Relaxed structures from a DFT study of an adatom of F on free-standing monolayer phosphorene

They can include metastable forms and reference structures, such as a clean host or a free molecule. Learned potentials proposed many of the starting structures, and made any amorphous part.

A slab (FP144, charge -2, net moment 1 μB), relaxed in r2SCAN+rVV10:
145
Lattice="19.7268 0 0 0 27.5215 0 0 0 18" pbc="T T F"
P 18.222 2.994 7.537
P 4.95 2.771 7.732
P 1.64 2.877 7.682
P 0.114 4.483 7.695
P 1.633 25.572 7.732
P 19.685 27.045 7.738
P 3.247 27.083 7.725
P 8.248 2.726 7.786
P 11.546 2.689 7.825
P 6.62 4.212 7.772
P 9.911 4.177 7.797
P 3.339 4.272 7.756
P 16.454 4.262 7.791
P 8.25 7.331 7.814
P 11.54 7.318 7.818
P 14.817 7.335 7.814
P 1.695 7.372 7.816
P 4.966 7.357 7.81
P 18.114 7.353 7.817
P 0.035 8.825 7.826
P 3.337 8.843 7.831
P 6.616 8.812 7.829
P 9.898 8.789 7.829
P 13.171 8.799 7.828
P 16.458 8.809 7.827
P 1.662 11.898 7.839
P 4.953 11.902 7.839
P 8.236 11.899 7.833
P 11.519 11.897 7.836
P 14.806 11.896 7.838
P 18.097 11.896 7.839
P 0.015 13.363 7.839
P 3.305 13.366 7.837
P 6.595 13.37 7.834
P 9.877 13.367 7.835
P 13.162 13.364 7.838
P 16.451 13.362 7.84
P 8.211 16.448 7.824
P 1.64 16.455 7.829
P 4.927 16.452 7.825
P 11.5 16.455 7.829
P 14.789 16.458 7.834
P 18.078 16.458 7.834
P 3.284 17.921 7.82
P 6.57 17.918 7.819
P 9.851 17.919 7.823
P 13.142 17.924 7.831
P 16.433 17.926 7.834
P 19.722 17.925 7.827
P 1.624 21.029 7.811
P 4.912 21.02 7.808
P 8.19 21.02 7.818
P 11.469 20.999 7.821
P 14.768 21.019 7.836
P 18.056 21.026 7.827
P 3.273 22.491 7.799
P 6.55 22.492 7.803
P 9.836 22.481 7.818
P 13.108 22.47 7.849
P 16.408 22.493 7.845
P 19.7 22.494 7.815
P 4.907 25.635 7.777
P 8.197 25.614 7.802
P 6.56 27.092 7.773
P 9.851 27.067 7.829
P 14.894 2.685 7.897
P 13.225 4.124 7.855
P 14.744 25.533 7.865
P 11.485 25.594 7.859
P 18.016 25.602 7.862
P 13.141 27.038 7.859
P 16.374 27.068 7.984
P 17.966 1.475 9.233
P 0.062 0.381 9.79
P 3.222 0.479 9.788
P 1.59 1.947 9.751
P 4.907 1.9 9.803
P 0.059 5.089 9.842
P 1.624 24.801 9.843
P 6.546 0.429 9.852
P 9.823 0.403 9.908
P 13.121 0.369 9.945
P 11.483 1.85 9.904
P 8.199 1.883 9.877
P 6.607 5.018 9.876
P 9.898 5.004 9.891
P 13.196 5.009 9.924
P 16.484 5.045 9.898
P 3.325 5.054 9.871
P 4.98 6.503 9.895
P 8.257 6.476 9.899
P 11.543 6.469 9.905
P 14.824 6.498 9.9
P 18.117 6.535 9.908
P 1.709 6.556 9.909
P 0.028 9.616 9.93
P 3.327 9.63 9.936
P 6.604 9.618 9.935
P 9.888 9.606 9.931
P 13.169 9.606 9.929
P 16.459 9.61 9.929
P 1.671 11.088 9.939
P 4.97 11.1 9.943
P 8.25 11.08 9.935
P 11.527 11.076 9.935
P 14.811 11.075 9.934
P 18.103 11.08 9.936
P 0.007 14.18 9.936
P 3.295 14.181 9.937
P 6.582 14.18 9.937
P 9.867 14.181 9.937
P 13.153 14.18 9.937
P 16.443 14.18 9.937
P 1.65 15.648 9.932
P 4.938 15.648 9.932
P 8.223 15.649 9.932
P 11.509 15.649 9.933
P 14.797 15.647 9.934
P 18.087 15.647 9.934
P 3.276 18.746 9.917
P 6.558 18.737 9.92
P 9.837 18.729 9.925
P 13.129 18.736 9.93
P 16.426 18.743 9.931
P 19.719 18.748 9.922
P 1.635 20.216 9.912
P 4.919 20.211 9.912
P 8.198 20.204 9.921
P 11.478 20.199 9.924
P 14.775 20.205 9.931
P 18.071 20.212 9.923
P 3.268 23.334 9.887
P 6.534 23.334 9.895
P 9.813 23.304 9.917
P 16.4 23.286 9.946
P 19.719 23.317 9.904
P 11.474 24.747 9.948
P 14.72 24.723 9.944
P 4.899 24.812 9.876
P 8.185 24.789 9.897
P 18.053 24.763 9.932
P 14.79 1.781 10.011
P 13.081 23.228 9.959
P 16.272 0.184 10.138
F 17.968 2.552 10.463

A slab (FP144, charge -2, net moment 1 μB), relaxed in r2SCAN+rVV10:
145
Lattice="19.7268 0 0 0 27.5215 0 0 0 18" pbc="T T F"
P 4.934 7.277 6.948
P 8.221 7.287 6.944
P 11.506 7.287 6.944
P 14.793 7.277 6.948
P 0 8.733 6.946
P 3.284 8.739 6.942
P 16.443 8.739 6.942
P 6.574 8.752 6.934
P 9.864 8.757 6.932
P 13.153 8.752 6.934
P 1.644 11.872 6.92
P 4.933 11.874 6.916
P 8.221 11.876 6.914
P 11.506 11.876 6.913
P 14.794 11.874 6.916
P 18.083 11.872 6.92
P 0 13.342 6.912
P 3.288 13.343 6.911
P 6.576 13.344 6.909
P 9.864 13.345 6.907
P 13.151 13.344 6.909
P 16.439 13.343 6.911
P 1.643 16.476 6.912
P 4.93 16.474 6.909
P 8.219 16.469 6.906
P 11.508 16.469 6.906
P 14.797 16.474 6.909
P 18.084 16.476 6.912
P 0 17.946 6.905
P 3.287 17.944 6.91
P 6.576 17.939 6.91
P 9.864 17.936 6.907
P 13.151 17.939 6.91
P 16.44 17.944 6.909
P 1.637 21.082 6.931
P 4.921 21.072 6.928
P 8.217 21.056 6.923
P 11.509 21.056 6.923
P 14.806 21.072 6.928
P 18.09 21.082 6.931
P 3.282 22.548 6.93
P 6.576 22.528 6.933
P 9.863 22.522 6.93
P 13.151 22.528 6.933
P 16.445 22.548 6.93
P 0 22.557 6.913
P 1.597 25.692 6.949
P 18.13 25.692 6.949
P 0 27.178 6.906
P 4.939 2.691 6.991
P 8.221 2.708 6.97
P 11.505 2.708 6.97
P 14.788 2.691 6.99
P 0 4.104 7.007
P 3.273 4.131 6.995
P 16.454 4.131 6.995
P 6.573 4.17 6.972
P 9.863 4.176 6.966
P 13.154 4.17 6.971
P 1.644 7.264 6.961
P 18.083 7.264 6.961
P 8.218 25.638 6.953
P 11.508 25.638 6.953
P 4.921 25.654 6.966
P 14.806 25.654 6.965
P 3.275 27.118 6.98
P 6.577 27.108 6.967
P 9.863 27.103 6.957
P 13.15 27.108 6.966
P 16.452 27.118 6.98
P 1.637 2.633 7.053
P 18.09 2.633 7.052
P 4.932 6.47 9.05
P 14.795 6.47 9.049
P 0 9.586 9.029
P 3.289 9.587 9.027
P 6.578 9.592 9.026
P 9.864 9.594 9.028
P 13.149 9.592 9.026
P 16.438 9.587 9.027
P 1.644 11.055 9.017
P 4.932 11.058 9.017
P 8.22 11.062 9.019
P 11.507 11.062 9.019
P 14.795 11.057 9.017
P 18.083 11.055 9.017
P 0 14.177 9.003
P 3.288 14.176 9.003
P 6.576 14.175 9.005
P 9.864 14.174 9.007
P 13.151 14.175 9.005
P 16.439 14.176 9.003
P 1.644 15.645 9.006
P 4.933 15.644 9.004
P 8.22 15.642 9.006
P 11.507 15.642 9.005
P 14.794 15.644 9.004
P 18.083 15.645 9.006
P 0 18.77 9.005
P 3.283 18.768 9.007
P 6.573 18.759 9.009
P 9.864 18.753 9.011
P 13.154 18.759 9.009
P 16.444 18.768 9.007
P 1.641 20.24 9.026
P 4.931 20.231 9.017
P 8.221 20.222 9.018
P 11.506 20.222 9.017
P 14.796 20.231 9.017
P 18.085 20.24 9.026
P 6.572 23.337 9.034
P 9.864 23.332 9.034
P 13.155 23.337 9.034
P 0 23.374 9.033
P 3.266 23.365 9.032
P 16.461 23.365 9.031
P 4.931 24.809 9.048
P 8.221 24.8 9.045
P 11.506 24.8 9.044
P 14.796 24.809 9.047
P 3.299 0.4 9.083
P 6.592 0.401 9.063
P 9.864 0.407 9.055
P 13.135 0.401 9.063
P 16.428 0.4 9.083
P 4.948 1.861 9.08
P 8.225 1.874 9.064
P 11.502 1.874 9.064
P 14.779 1.862 9.08
P 0 4.98 9.079
P 3.296 4.992 9.074
P 6.581 5.008 9.062
P 9.864 5.012 9.06
P 13.146 5.008 9.062
P 16.431 4.992 9.073
P 1.644 6.452 9.061
P 8.221 6.48 9.05
P 11.506 6.48 9.05
P 18.083 6.452 9.06
P 1.633 24.847 9.065
P 18.094 24.847 9.065
P 1.679 1.884 9.158
P 18.048 1.884 9.158
P 0 0.412 9.418
F 0 0.718 11.095

A slab (FP144, charge +1), relaxed in HSE06:
145
Lattice="19.7035 0 0 0 27.4992 0 0 0 18" pbc="T T F"
P 9.852 8.746 7.34
P 0 8.761 7.333
P 3.29 8.758 7.336
P 6.572 8.75 7.339
P 13.131 8.75 7.338
P 16.414 8.758 7.336
P 1.643 11.879 7.338
P 4.928 11.877 7.338
P 8.211 11.875 7.339
P 11.493 11.875 7.339
P 14.776 11.877 7.338
P 18.061 11.879 7.338
P 0 13.348 7.344
P 3.286 13.348 7.345
P 6.57 13.347 7.346
P 9.852 13.345 7.346
P 13.134 13.346 7.345
P 16.418 13.348 7.345
P 1.64 2.732 7.387
P 4.929 2.691 7.413
P 8.211 2.684 7.413
P 11.492 2.684 7.412
P 14.774 2.691 7.412
P 18.064 2.732 7.387
P 0 4.204 7.375
P 3.303 4.182 7.378
P 6.573 4.158 7.39
P 9.852 4.156 7.389
P 13.131 4.158 7.389
P 16.401 4.182 7.378
P 1.644 7.293 7.355
P 4.928 7.284 7.353
P 8.21 7.276 7.354
P 11.493 7.276 7.353
P 14.776 7.284 7.353
P 18.06 7.293 7.355
P 1.643 16.466 7.383
P 4.928 16.467 7.382
P 8.211 16.468 7.382
P 11.492 16.468 7.381
P 14.775 16.467 7.381
P 18.061 16.466 7.382
P 0 17.934 7.409
P 3.285 17.935 7.407
P 6.569 17.937 7.405
P 9.852 17.939 7.404
P 13.134 17.937 7.404
P 16.419 17.935 7.406
P 4.932 21.04 7.444
P 14.772 21.04 7.443
P 8.211 21.05 7.444
P 11.492 21.05 7.444
P 16.416 27.079 7.45
P 1.643 21.033 7.451
P 18.061 21.033 7.45
P 0 22.499 7.476
P 3.284 22.501 7.47
P 6.568 22.517 7.462
P 9.852 22.521 7.461
P 13.136 22.517 7.461
P 16.42 22.501 7.47
P 1.673 25.579 7.504
P 4.931 25.608 7.47
P 8.211 25.615 7.463
P 11.492 25.615 7.463
P 14.772 25.608 7.469
P 18.03 25.579 7.503
P 0 26.993 7.471
P 3.288 27.079 7.451
P 6.568 27.084 7.457
P 9.852 27.087 7.453
P 13.135 27.084 7.456
P 0 0.656 9.332
P 0 5.036 9.445
P 3.284 5.024 9.446
P 16.419 5.024 9.445
P 1.647 6.498 9.442
P 4.934 6.484 9.441
P 8.212 6.476 9.441
P 11.492 6.476 9.441
P 14.77 6.484 9.441
P 18.057 6.498 9.442
P 0 9.588 9.407
P 3.285 9.586 9.411
P 6.569 9.581 9.413
P 9.852 9.578 9.414
P 13.135 9.581 9.413
P 16.418 9.586 9.41
P 8.211 11.048 9.415
P 11.492 11.048 9.414
P 1.643 11.054 9.413
P 4.929 11.052 9.414
P 14.775 11.052 9.414
P 18.06 11.054 9.413
P 0 14.149 9.43
P 3.286 14.149 9.431
P 6.57 14.15 9.431
P 9.852 14.15 9.431
P 13.134 14.15 9.431
P 16.418 14.149 9.43
P 1.643 15.617 9.448
P 4.928 15.618 9.448
P 8.211 15.619 9.448
P 11.493 15.619 9.448
P 14.776 15.618 9.447
P 18.061 15.617 9.448
P 3.305 0.418 9.521
P 6.573 0.425 9.529
P 9.852 0.425 9.526
P 13.131 0.424 9.528
P 16.398 0.418 9.52
P 4.937 1.904 9.509
P 8.213 1.899 9.507
P 11.491 1.899 9.506
P 14.767 1.904 9.508
P 1.728 1.98 9.511
P 17.975 1.98 9.51
P 6.569 5.008 9.457
P 9.852 5.004 9.457
P 13.134 5.008 9.457
P 0 18.719 9.501
P 3.289 18.723 9.498
P 6.572 18.729 9.494
P 9.852 18.733 9.493
P 13.132 18.729 9.494
P 16.415 18.723 9.497
P 1.643 20.187 9.517
P 4.928 20.196 9.512
P 8.211 20.202 9.512
P 11.493 20.202 9.511
P 14.775 20.196 9.511
P 18.06 20.187 9.517
P 6.574 23.326 9.546
P 9.852 23.329 9.545
P 13.13 23.326 9.545
P 8.211 24.802 9.546
P 11.492 24.802 9.545
P 0 23.292 9.565
P 3.303 23.295 9.559
P 16.401 23.295 9.558
P 1.654 24.752 9.579
P 4.926 24.789 9.553
P 14.778 24.789 9.552
P 18.049 24.752 9.578
F 0 27.333 10.667

A slab (FP144, net moment 1 μB), relaxed in HSE06:
145
Lattice="19.7035 0 0 0 27.4992 0 0 0 18" pbc="T T F"
P 1.641 16.452 7.016
P 4.925 16.451 7.015
P 8.209 16.451 7.015
P 11.494 16.451 7.015
P 14.779 16.451 7.015
P 18.062 16.452 7.016
P 0 17.922 7.008
P 3.283 17.921 7.007
P 6.567 17.921 7.006
P 9.852 17.92 7.005
P 13.137 17.921 7.006
P 16.42 17.921 7.007
P 8.208 21.048 7.004
P 11.496 21.048 7.004
P 1.639 21.06 7.007
P 4.92 21.054 7.009
P 14.783 21.054 7.009
P 18.064 21.06 7.007
P 0 22.53 7.024
P 3.282 22.527 7.02
P 6.566 22.52 7.015
P 9.852 22.516 7.014
P 13.138 22.52 7.015
P 16.422 22.527 7.02
P 4.923 25.65 7.048
P 14.781 25.65 7.048
P 1.638 25.652 7.012
P 18.065 25.652 7.011
P 0 27.091 7.023
P 4.928 2.698 7.147
P 8.21 2.711 7.128
P 11.494 2.711 7.128
P 14.776 2.698 7.146
P 6.563 4.174 7.146
P 9.852 4.18 7.14
P 13.141 4.174 7.146
P 1.642 7.263 7.148
P 4.925 7.268 7.137
P 8.209 7.271 7.135
P 11.494 7.271 7.135
P 14.779 7.268 7.137
P 18.062 7.263 7.148
P 0 8.73 7.125
P 3.281 8.734 7.123
P 6.566 8.738 7.118
P 9.852 8.74 7.117
P 13.138 8.738 7.118
P 16.423 8.734 7.122
P 1.642 11.853 7.074
P 4.925 11.853 7.073
P 8.21 11.854 7.072
P 11.494 11.854 7.072
P 14.778 11.853 7.073
P 18.062 11.853 7.074
P 0 13.322 7.052
P 3.283 13.323 7.052
P 6.567 13.323 7.051
P 9.852 13.323 7.051
P 13.136 13.323 7.051
P 16.42 13.323 7.051
P 8.21 25.634 7.051
P 11.493 25.634 7.051
P 3.282 27.122 7.076
P 6.573 27.109 7.078
P 9.852 27.103 7.075
P 13.13 27.109 7.077
P 16.422 27.122 7.076
P 1.63 2.667 7.19
P 18.074 2.667 7.19
P 0 4.144 7.175
P 3.272 4.148 7.168
P 16.432 4.148 7.168
P 0 14.176 9.116
P 3.284 14.176 9.116
P 6.568 14.176 9.116
P 9.852 14.176 9.115
P 13.136 14.176 9.115
P 16.42 14.176 9.116
P 1.642 15.644 9.099
P 4.926 15.644 9.099
P 8.21 15.644 9.098
P 11.494 15.644 9.098
P 14.778 15.644 9.099
P 18.062 15.644 9.099
P 0 18.755 9.081
P 3.282 18.753 9.081
P 6.566 18.751 9.08
P 9.852 18.751 9.079
P 13.137 18.751 9.08
P 16.422 18.753 9.081
P 1.641 20.223 9.079
P 4.925 20.221 9.081
P 8.209 20.219 9.078
P 11.495 20.219 9.078
P 14.779 20.221 9.081
P 18.062 20.223 9.079
P 0 23.35 9.108
P 3.273 23.342 9.102
P 6.563 23.323 9.099
P 9.852 23.316 9.099
P 13.14 23.323 9.099
P 16.43 23.342 9.102
P 1.635 24.819 9.092
P 4.926 24.798 9.113
P 8.211 24.786 9.117
P 11.493 24.786 9.117
P 14.777 24.798 9.113
P 18.068 24.819 9.092
P 3.299 0.374 9.183
P 6.582 0.383 9.173
P 9.852 0.391 9.166
P 13.122 0.383 9.172
P 16.404 0.374 9.183
P 4.939 1.845 9.21
P 14.765 1.845 9.21
P 8.214 1.861 9.193
P 11.49 1.861 9.193
P 0 4.989 9.242
P 3.287 4.989 9.238
P 6.569 4.993 9.225
P 9.852 4.994 9.22
P 13.135 4.993 9.224
P 16.417 4.989 9.238
P 1.643 6.458 9.232
P 4.926 6.462 9.22
P 8.21 6.465 9.218
P 11.494 6.465 9.218
P 14.778 6.462 9.22
P 18.06 6.458 9.232
P 0 9.591 9.186
P 3.284 9.591 9.185
P 6.567 9.591 9.183
P 9.852 9.591 9.182
P 13.136 9.591 9.183
P 16.42 9.591 9.185
P 1.642 11.06 9.163
P 4.926 11.06 9.162
P 8.209 11.06 9.161
P 11.494 11.06 9.16
P 14.778 11.06 9.161
P 18.062 11.06 9.163
P 1.692 1.88 9.277
P 18.012 1.88 9.277
P 0 0.432 9.363
F 0 0.333 10.996

A slab (FP144, net moment 1 μB), relaxed in HSE06:
145
Lattice="19.7035 0 0 0 27.4992 0 0 0 18" pbc="T T F"
P 0 26.956 7.479
P 1.648 2.738 7.647
P 4.923 2.726 7.6
P 8.212 2.718 7.597
P 11.492 2.718 7.598
P 14.78 2.726 7.6
P 18.056 2.738 7.649
P 3.304 4.221 7.592
P 6.57 4.185 7.607
P 9.852 4.188 7.597
P 13.134 4.185 7.607
P 16.4 4.221 7.593
P 1.642 7.298 7.612
P 4.932 7.302 7.606
P 8.21 7.3 7.598
P 11.494 7.3 7.598
P 14.772 7.302 7.606
P 18.062 7.298 7.612
P 0 8.767 7.6
P 3.286 8.766 7.6
P 6.572 8.772 7.595
P 9.852 8.768 7.596
P 13.132 8.772 7.595
P 16.418 8.766 7.6
P 1.642 11.87 7.589
P 4.926 11.871 7.586
P 8.211 11.873 7.585
P 11.493 11.873 7.585
P 14.777 11.871 7.586
P 18.061 11.87 7.589
P 0 13.339 7.584
P 3.284 13.34 7.583
P 6.568 13.341 7.581
P 9.852 13.343 7.58
P 13.136 13.341 7.582
P 16.42 13.34 7.583
P 1.642 16.446 7.581
P 4.926 16.446 7.579
P 8.21 16.445 7.578
P 11.493 16.445 7.578
P 14.777 16.446 7.58
P 18.062 16.446 7.582
P 0 17.915 7.585
P 3.284 17.915 7.583
P 6.569 17.914 7.58
P 9.852 17.915 7.578
P 13.135 17.914 7.58
P 16.419 17.915 7.583
P 1.642 21.016 7.595
P 4.932 21.014 7.588
P 8.211 21.025 7.586
P 11.493 21.025 7.586
P 14.772 21.014 7.588
P 18.062 21.016 7.595
P 0 22.485 7.61
P 3.288 22.481 7.596
P 6.567 22.491 7.589
P 9.852 22.494 7.586
P 13.137 22.491 7.59
P 16.416 22.481 7.596
P 1.672 25.533 7.624
P 18.032 25.534 7.624
P 4.924 25.606 7.609
P 8.209 25.608 7.586
P 11.494 25.608 7.586
P 14.78 25.606 7.609
P 3.269 27.059 7.616
P 6.565 27.077 7.589
P 9.852 27.078 7.588
P 13.138 27.077 7.589
P 16.434 27.059 7.617
P 0 4.197 7.661
P 0 0.767 9.266
P 3.311 0.406 9.695
P 6.582 0.413 9.659
P 9.852 0.406 9.664
P 13.121 0.413 9.659
P 16.392 0.405 9.696
P 4.939 1.879 9.671
P 8.221 1.879 9.667
P 11.482 1.879 9.667
P 14.764 1.878 9.672
P 1.766 1.964 9.739
P 17.936 1.963 9.74
P 0 5.041 9.719
P 3.298 5.028 9.67
P 6.57 5.013 9.683
P 9.852 5.008 9.675
P 13.133 5.013 9.684
P 16.405 5.028 9.671
P 1.656 6.499 9.696
P 4.941 6.498 9.689
P 8.213 6.479 9.677
P 11.49 6.479 9.677
P 14.763 6.498 9.689
P 18.048 6.499 9.696
P 0 9.593 9.674
P 3.286 9.593 9.674
P 6.571 9.594 9.671
P 9.852 9.593 9.672
P 13.133 9.594 9.671
P 16.417 9.593 9.674
P 1.643 11.06 9.67
P 4.928 11.062 9.667
P 8.212 11.064 9.667
P 11.492 11.064 9.667
P 14.776 11.062 9.668
P 18.06 11.06 9.67
P 0 14.16 9.661
P 3.285 14.161 9.66
P 6.569 14.161 9.658
P 9.852 14.161 9.658
P 13.135 14.161 9.659
P 16.419 14.161 9.66
P 1.642 15.629 9.66
P 4.927 15.629 9.658
P 8.21 15.63 9.657
P 11.493 15.63 9.657
P 14.777 15.629 9.658
P 18.061 15.629 9.66
P 0 18.725 9.667
P 3.288 18.726 9.663
P 6.572 18.727 9.66
P 9.852 18.731 9.658
P 13.131 18.727 9.661
P 16.416 18.726 9.664
P 1.644 20.193 9.67
P 4.93 20.195 9.664
P 8.211 20.2 9.662
P 11.493 20.2 9.662
P 14.774 20.195 9.665
P 18.06 20.193 9.67
P 0 23.274 9.699
P 3.302 23.281 9.679
P 6.575 23.311 9.669
P 9.852 23.317 9.663
P 13.129 23.311 9.669
P 16.402 23.281 9.679
P 1.652 24.739 9.706
P 18.051 24.74 9.706
P 4.927 24.771 9.682
P 8.211 24.786 9.664
P 11.493 24.786 9.664
P 14.777 24.771 9.682
F 0.001 27.268 10.521

A slab (FP144, charge -1), relaxed in HSE06:
145
Lattice="19.7035 0 0 0 27.4992 0 0 0 18" pbc="T T F"
P 9.852 4.162 6.949
P 1.64 7.248 6.936
P 18.063 7.248 6.936
P 4.924 7.263 6.92
P 8.209 7.273 6.916
P 11.495 7.273 6.916
P 14.779 7.263 6.92
P 0 8.718 6.918
P 3.276 8.724 6.913
P 6.563 8.738 6.905
P 9.852 8.742 6.904
P 13.141 8.738 6.905
P 16.428 8.724 6.913
P 1.64 11.86 6.891
P 4.923 11.862 6.889
P 8.209 11.864 6.887
P 11.495 11.864 6.887
P 14.781 11.862 6.889
P 18.063 11.86 6.891
P 0 13.331 6.887
P 3.281 13.332 6.886
P 6.565 13.332 6.886
P 9.852 13.333 6.885
P 13.139 13.332 6.886
P 16.423 13.332 6.887
P 1.639 16.464 6.898
P 4.92 16.461 6.896
P 8.207 16.457 6.895
P 11.496 16.457 6.895
P 14.783 16.461 6.896
P 18.064 16.464 6.898
P 0 17.935 6.897
P 3.281 17.933 6.9
P 6.565 17.927 6.901
P 9.852 17.924 6.901
P 13.139 17.927 6.901
P 16.423 17.933 6.9
P 8.206 21.04 6.922
P 11.498 21.04 6.923
P 1.634 21.064 6.927
P 4.912 21.053 6.926
P 14.791 21.053 6.926
P 18.07 21.064 6.927
P 0 22.54 6.912
P 3.276 22.53 6.928
P 6.564 22.511 6.933
P 9.852 22.505 6.932
P 13.139 22.511 6.933
P 16.427 22.53 6.928
P 0 27.165 6.944
P 4.928 2.676 6.982
P 8.209 2.695 6.958
P 11.495 2.695 6.958
P 14.776 2.676 6.982
P 0 4.09 6.996
P 3.263 4.115 6.982
P 16.441 4.115 6.982
P 6.559 4.155 6.957
P 13.144 4.155 6.957
P 4.907 25.631 6.971
P 8.206 25.613 6.957
P 11.498 25.613 6.957
P 14.797 25.631 6.971
P 1.586 25.671 6.956
P 18.117 25.671 6.956
P 3.263 27.096 6.988
P 6.564 27.082 6.97
P 9.852 27.077 6.959
P 13.14 27.082 6.97
P 16.441 27.096 6.988
P 1.632 2.616 7.051
P 18.072 2.616 7.051
P 6.582 0.4 9.045
P 9.852 0.407 9.033
P 13.122 0.4 9.045
P 8.214 1.873 9.034
P 11.49 1.873 9.034
P 0 4.973 9.048
P 3.29 4.984 9.04
P 6.57 5.001 9.022
P 9.852 5.005 9.017
P 13.134 5.001 9.022
P 16.413 4.984 9.04
P 1.641 6.445 9.022
P 18.063 6.445 9.022
P 4.923 6.463 9.004
P 8.209 6.472 9
P 11.494 6.472 9
P 14.781 6.463 9.004
P 0 9.572 8.983
P 3.283 9.573 8.98
P 6.567 9.577 8.975
P 9.852 9.58 8.974
P 13.137 9.577 8.975
P 16.421 9.573 8.98
P 1.641 11.041 8.97
P 4.923 11.044 8.967
P 8.208 11.047 8.966
P 11.495 11.047 8.966
P 14.781 11.044 8.967
P 18.063 11.041 8.97
P 0 14.158 8.963
P 3.281 14.158 8.963
P 6.565 14.157 8.962
P 9.852 14.156 8.962
P 13.138 14.157 8.962
P 16.422 14.158 8.963
P 1.641 15.628 8.971
P 4.924 15.626 8.968
P 8.209 15.624 8.966
P 11.495 15.624 8.967
P 14.78 15.626 8.969
P 18.063 15.628 8.971
P 3.276 18.748 8.982
P 6.562 18.74 8.981
P 9.852 18.735 8.981
P 13.142 18.74 8.981
P 16.427 18.748 8.982
P 0 18.751 8.98
P 1.639 20.222 9.003
P 4.922 20.212 8.995
P 8.209 20.203 8.992
P 11.495 20.203 8.992
P 14.782 20.212 8.995
P 18.065 20.222 9.003
P 0 23.348 9.014
P 3.261 23.337 9.015
P 6.561 23.315 9.015
P 9.852 23.311 9.013
P 13.142 23.315 9.015
P 16.443 23.337 9.015
P 1.633 24.82 9.05
P 4.92 24.785 9.034
P 8.209 24.777 9.026
P 11.495 24.777 9.026
P 14.783 24.785 9.034
P 18.071 24.82 9.05
P 3.292 0.4 9.074
P 16.412 0.4 9.074
P 4.94 1.86 9.059
P 14.764 1.86 9.059
P 1.685 1.899 9.153
P 18.018 1.899 9.153
P 0 0.449 9.468
F 0 0.817 11.115

A slab (FP144, charge +1), relaxed in rev-vdW-DF2:
145
Lattice="19.8523 0 0 0 27.2467 0 0 0 18" pbc="T T F"
P 0 4.192 7.339
P 3.326 4.171 7.348
P 16.527 4.171 7.348
P 0 8.699 7.339
P 3.314 8.699 7.344
P 6.622 8.692 7.346
P 9.926 8.688 7.347
P 13.231 8.692 7.346
P 16.538 8.699 7.344
P 8.273 11.741 7.35
P 11.58 11.741 7.349
P 0 13.238 7.349
P 8.273 2.648 7.372
P 11.58 2.648 7.371
P 1.651 2.694 7.356
P 4.966 2.655 7.374
P 14.887 2.655 7.374
P 18.201 2.694 7.356
P 6.622 4.147 7.362
P 9.926 4.144 7.362
P 13.231 4.147 7.362
P 1.658 7.21 7.364
P 4.965 7.201 7.357
P 8.272 7.193 7.356
P 11.58 7.193 7.356
P 14.887 7.201 7.357
P 18.195 7.21 7.364
P 1.656 11.746 7.351
P 4.965 11.744 7.351
P 14.887 11.744 7.351
P 18.197 11.746 7.352
P 3.311 13.238 7.35
P 6.62 13.237 7.35
P 9.926 13.236 7.351
P 13.233 13.237 7.35
P 16.541 13.238 7.35
P 1.655 16.286 7.365
P 4.965 16.286 7.363
P 8.274 16.287 7.362
P 11.579 16.287 7.362
P 14.887 16.286 7.363
P 18.197 16.286 7.365
P 0 17.778 7.383
P 3.31 17.778 7.378
P 6.619 17.78 7.373
P 9.926 17.782 7.371
P 13.233 17.78 7.372
P 16.542 17.779 7.379
P 1.654 20.812 7.388
P 4.969 20.819 7.381
P 8.273 20.831 7.381
P 11.579 20.831 7.381
P 14.884 20.819 7.381
P 18.198 20.812 7.388
P 0 22.303 7.414
P 3.308 22.305 7.403
P 6.616 22.322 7.392
P 9.926 22.326 7.391
P 13.236 22.322 7.392
P 16.545 22.305 7.403
P 1.685 25.326 7.416
P 18.168 25.326 7.416
P 4.966 25.358 7.393
P 8.273 25.362 7.387
P 11.58 25.362 7.387
P 14.887 25.358 7.393
P 0 26.762 7.386
P 3.311 26.854 7.383
P 6.618 26.857 7.387
P 9.926 26.859 7.384
P 13.235 26.857 7.387
P 16.542 26.855 7.383
P 0 0.638 9.313
P 3.328 0.382 9.511
P 6.622 0.39 9.513
P 9.926 0.39 9.511
P 13.23 0.39 9.513
P 16.525 0.382 9.511
P 4.973 1.892 9.509
P 8.275 1.889 9.505
P 11.578 1.889 9.505
P 14.88 1.892 9.509
P 1.739 1.973 9.526
P 18.113 1.973 9.526
P 3.311 4.949 9.471
P 6.619 4.931 9.486
P 9.926 4.927 9.486
P 13.233 4.931 9.486
P 16.542 4.949 9.471
P 0 4.957 9.466
P 1.658 6.444 9.492
P 4.971 6.433 9.488
P 8.274 6.424 9.485
P 11.578 6.424 9.486
P 14.881 6.433 9.488
P 18.194 6.444 9.492
P 0 9.477 9.463
P 3.311 9.477 9.468
P 6.619 9.471 9.471
P 9.926 9.468 9.472
P 13.234 9.471 9.471
P 16.541 9.477 9.468
P 1.656 10.968 9.475
P 4.967 10.968 9.476
P 8.273 10.964 9.475
P 11.579 10.964 9.475
P 14.886 10.968 9.476
P 18.197 10.968 9.475
P 0 14.006 9.477
P 3.311 14.006 9.478
P 6.62 14.006 9.478
P 9.926 14.006 9.479
P 13.233 14.006 9.478
P 16.541 14.006 9.478
P 1.656 15.497 9.485
P 4.966 15.499 9.485
P 8.273 15.501 9.484
P 11.579 15.501 9.484
P 14.887 15.499 9.485
P 18.197 15.498 9.485
P 0 18.537 9.514
P 3.314 18.54 9.508
P 6.622 18.546 9.502
P 13.23 18.546 9.502
P 16.538 18.54 9.509
P 9.926 18.55 9.5
P 1.656 20.029 9.51
P 4.966 20.037 9.505
P 8.273 20.044 9.504
P 11.58 20.044 9.504
P 14.886 20.037 9.504
P 18.196 20.029 9.51
P 0 23.061 9.548
P 3.326 23.063 9.536
P 6.622 23.094 9.521
P 9.926 23.097 9.52
P 13.23 23.094 9.521
P 16.527 23.063 9.536
P 1.667 24.545 9.541
P 18.185 24.545 9.541
P 4.962 24.581 9.523
P 8.273 24.592 9.516
P 11.58 24.592 9.516
P 14.891 24.581 9.523
F 0 27.019 10.661
